Relaxed crystal structures

Zr9Mo4O3 (P63/mmc), relaxed in HSE06:
{"group": "P6_3/mmc", "cell": {"a": 8.646, "c": 8.423}, "sites": [["Zr", "6h", 0.4539, 0.9078, 0.25], ["Zr", "12k", 0.2053, 0.4106, 0.5624], ["Mo", "2a", 0, 0, 0], ["Mo", "6h", 0.1074, 0.2148, 0.25], ["O", "6g", 0.5, 0, 0]]}

Sn2MoO6 (P21/c), relaxed in HSE06:
{"group": "P2_1/n", "cell": {"a": 4.714, "b": 4.713, "c": 9.573, "beta": 90.6}, "sites": [["Mo", "2a", 0, 0, 0], ["Sn", "4e", -0.0014, 0.0034, 0.3332], ["O", "4e", 0.3007, 0.2999, 0.0005], ["O", "4e", 0.3088, 0.3103, 0.3364], ["O", "4e", 0.6934, 0.6973, 0.3341]]}
